Relaxed surfaces of YBeB (P-6m2)

Miller indices refer to the conventional cell with roughly a = 3.5 Å, c = 3.9 Å. A slab's termination, or an adsorbate's site, needn't be the most stable one. Unless it was free, the lattice is the bulk crystal's, which may come from another functional.

A (10-11) slab (10 B, 10 Be and 10 Y atoms, net moment 3.1 μB), relaxed in r2SCAN with the first 12 atoms held:
30
Lattice="5.276 0 0 -2.3933 6.6919 0 0 0 27.3793" pbc="T T F"
Be 1.931 0.691 11.676
Be 0.734 4.036 11.676
Y 3.372 3.093 12.079
Y 2.175 6.439 12.079
B 0.734 2.149 12.482
B -0.463 5.495 12.482
Be -0.463 1.722 14.092
Be -1.659 5.067 14.092
Y 2.175 0.778 14.495
Y 0.979 4.124 14.495
B 3.617 3.18 14.898
B 2.42 6.526 14.898
B 2.621 4.723 8.869
Be 3.174 3.026 9.342
Be 2.054 6.41 9.354
Y -0.446 5.545 9.622
Y 0.6 2.089 9.698
B 3.263 1.177 10.013
B 1.796 4.386 10.181
Be 1.213 6.075 16.541
Be 2.327 2.733 16.641
Y -0.342 1.769 16.79
Y -1.448 5.133 16.883
B 2.399 0.818 17.374
B 1.274 4.269 17.442
Be 1.112 0.705 18.792
Be 0.194 3.491 18.833
Y 1.289 6.226 19.268
Y 2.692 2.764 19.443
B -0.151 1.806 19.52

A (10-11) slab (5 B, 5 Be and 5 Y atoms, net moment 2.3 μB), relaxed in r2SCAN with the first 3 atoms held:
15
Lattice="3.5535 0 0 1.7767 4.9679 0 0 0 25.7687" pbc="T T F"
Be 3.553 2.051 12.482
Y 1.777 4.217 12.884
B 1.777 1.415 13.287
Be 1.777 0.722 7.871
Y 3.553 3.069 8.13
B 3.553 0.271 8.367
Be 1.777 3.966 10.053
Y 1.777 1.202 10.515
B 3.553 3.312 10.836
Be 1.777 0.147 14.895
Y 3.553 2.291 15.263
B 1.777 4.531 15.728
Be 1.777 3.168 17.413
Y 1.777 0.379 17.691
B 3.553 2.624 17.776

A (11-23) slab (20 B, 20 Be and 20 Y atoms, net moment 4.4 μB), relaxed in r2SCAN:
60
Lattice="6.1548 0 0 0 13.2092 0 0 0 25.7914" pbc="T T F"
Y 6.124 10.751 7.976
Y 3.089 3.819 8.314
Be 2.782 12.357 8.341
Be 2.093 6.109 8.832
B 0.971 12.919 8.834
B 3.907 6.174 8.859
Be 5.156 12.944 8.893
Y 3.259 8.876 9.14
Y 0.053 2.313 9.385
B 4.036 11.492 9.506
Be 5.11 4.839 9.659
B 1.004 4.835 9.754
B 0.973 9.52 9.796
Be 1.919 11.313 9.792
Y 6.046 7.321 10.148
Y 2.969 0.893 10.458
B 4.079 3.329 10.64
Be 5.271 10.025 10.624
Be 2.051 3.457 10.812
B 0.981 10.372 11.184
Y 3.016 6.102 11.376
Y 6.118 12.714 11.536
B 4.082 8.6 11.634
Be 1.957 8.685 11.608
B 0.988 2.032 11.889
Be 5.064 2.022 11.861
Y 6.117 4.585 12.335
Y 3.137 11.208 12.325
B 0.945 7.212 12.82
Be 5.121 7.229 12.767
Be 2.043 0.548 13.024
B 4.022 0.565 12.972
Y 3.039 3.193 13.456
Y 0.06 9.779 13.467
B 4.066 5.746 13.903
Be 1.986 5.755 13.931
Be 5.034 12.302 14.184
B 1.005 12.387 14.157
Y 3.04 8.273 14.256
Y 6.094 1.675 14.416
B 4.059 10.615 14.607
Be 5.129 4.321 14.979
B 1.001 4.448 15.151
Be 2.193 10.961 15.167
Y 6.047 6.885 15.333
Y 2.969 0.456 15.643
B 4.082 2.942 16.037
Be 4.997 9.674 15.999
B 4.05 11.467 15.995
Be 2.032 2.939 16.133
B 0.959 9.495 16.285
Y 3.13 5.464 16.406
Y 0.181 12.111 16.651
B 0.83 1.603 16.932
Be 2.079 8.043 16.899
Be 5.17 1.668 16.96
B 4.049 8.068 16.957
Y 0.011 3.959 17.477
Be 5.859 8.629 17.45
Y 3.047 10.236 17.815

A (11-21) slab (14 B, 14 Be and 14 Y atoms, net moment 3.5 μB), relaxed in r2SCAN:
42
Lattice="6.1548 0 0 0 8.5711 0 0 0 26.618" pbc="T T F"
Y 2.673 6.837 7.574
Y 0.199 1.205 8.527
B 4.347 5.965 9.14
Be 0.947 4.097 9.273
B 5.174 4.448 9.304
Be 2.997 4.739 9.279
B 2.184 8.462 9.283
Be 4.193 8.03 9.364
Y 3.269 2.076 10.093
Y 0.316 6.564 10.119
B 5.302 0.454 10.761
Be 1.195 0.523 10.92
Be 4.195 4.806 10.946
B 2.109 4.618 10.955
Y 0.12 2.949 11.691
Y 3.243 7.185 11.665
B 2.222 1.195 12.498
Be 4.252 1.171 12.499
Be 1.137 5.429 12.511
B 5.252 5.444 12.538
Y 3.238 3.668 13.326
Y 0.161 7.983 13.292
Be 1.174 1.909 14.119
B 5.3 1.885 14.12
B 2.174 6.208 14.08
Be 4.215 6.223 14.107
Y 3.198 0.131 14.927
Y 0.166 4.467 14.953
Be 4.272 2.558 15.698
Be 1.118 6.845 15.672
B 5.186 7.033 15.663
B 2.224 2.626 15.857
Y 0.192 1.004 16.525
Y 3.394 5.087 16.499
B 5.261 3.189 17.335
Be 1.116 3.622 17.254
Be 6.074 6.912 17.339
B 2.097 7.204 17.314
Be 4.024 7.555 17.345
B 1.27 5.687 17.478
Y 3.276 1.875 18.091
Y 5.75 4.814 19.044

A (10-12) slab (14 B, 14 Be and 14 Y atoms, net moment 4.7 μB), relaxed in r2SCAN with the first 16 atoms held:
42
Lattice="7.107 0 0 0 7.2864 0 0 0 26.8299" pbc="T T F"
Y 0 4.175 11.493
Y 3.553 4.175 11.493
Be 0 6.951 12.042
Be 3.553 6.951 12.042
B 1.777 6.085 12.591
B 5.33 6.085 12.591
Y 1.777 1.575 13.14
Y 5.33 1.575 13.14
Be 1.777 4.352 13.689
Be 5.33 4.352 13.689
B 0 3.485 14.239
B 3.553 3.485 14.239
Y 0 6.262 14.788
Y 3.553 6.262 14.788
Be 0 1.752 15.337
Be 3.553 1.752 15.337
Y 0.014 2.55 7.855
Y 3.548 2.127 8.391
Be 3.555 4.69 8.777
Be 0.001 4.815 8.956
B 1.769 4.047 9.133
B 5.34 4.045 9.129
B 7.105 1.069 9.709
Y 1.847 6.731 9.879
Y 5.262 6.726 9.897
Be 1.629 2.198 10.258
Be 5.476 2.196 10.252
B 3.553 1.33 10.791
B 7.1 1.55 11.254
B 1.775 0.867 15.923
B 5.333 1.061 16.139
Y 1.775 3.555 16.257
Y 5.333 3.721 16.553
Be 5.33 6.433 17.036
Be 1.778 6.224 17.072
B 3.596 5.608 17.292
B 7.067 5.607 17.291
Y 0.122 0.913 17.989
Y 3.431 0.917 17.985
Be 0.629 4.425 18.52
Be 2.93 4.418 18.516
B 1.775 2.922 18.749
